Relaxed structures from a DFT study of the gas-phase ligand exchange NbI5 + Al(CH3)3 → Nb(CH3)I4 + Al(CH3)2I

They can include metastable forms and fragments. Learned potentials proposed many of the starting structures.

The products' complex (1 Al, 3 C, 9 H, 5 I and 1 Nb atoms, singlet), relaxed in ωB97X-D3(BJ):
19
pbc="F F F"
Nb -0.176 -1.712 -1.805
I 0.248 1.148 -1.632
I -2.706 -0.965 -1.981
I -0.486 -4.28 -1.63
I 0.516 -1.567 -4.3
I -0.721 -1.568 1.033
Al -0.453 1.053 0.907
C -2.218 1.846 1.072
H -2.185 2.932 0.88
H -2.626 1.7 2.087
H -2.929 1.402 0.358
C 1.794 -1.549 -0.934
H 1.976 -0.836 -0.124
H 2.013 -2.569 -0.579
H 2.456 -1.314 -1.783
C 1.131 1.498 1.945
H 2.005 0.894 1.651
H 0.959 1.327 3.021
H 1.404 2.559 1.817

An intermediate (1 Al, 3 C, 9 H, 5 I and 1 Nb atoms, singlet), relaxed in ωB97X-D3(BJ):
19
pbc="F F F"
Nb -0.315 -1.411 1.885
I -1.444 0.79 2.791
I -2.177 -1.316 -0.301
I -2.07 -3.168 2.738
I 1.158 -1.747 4.026
I 1.175 -2.994 0.397
Al -0.291 0.351 -0.871
C 0.677 -0.322 -2.423
H 0.038 -0.238 -3.32
H 0.981 -1.377 -2.333
H 1.586 0.274 -2.62
C 1.033 0.213 0.792
H 1.823 -0.024 0.061
H 1.507 -0.068 1.754
H 0.911 1.303 0.898
C -1.033 2.153 -0.855
H -1.7 2.284 -1.725
H -1.62 2.382 0.048
H -0.239 2.916 -0.942
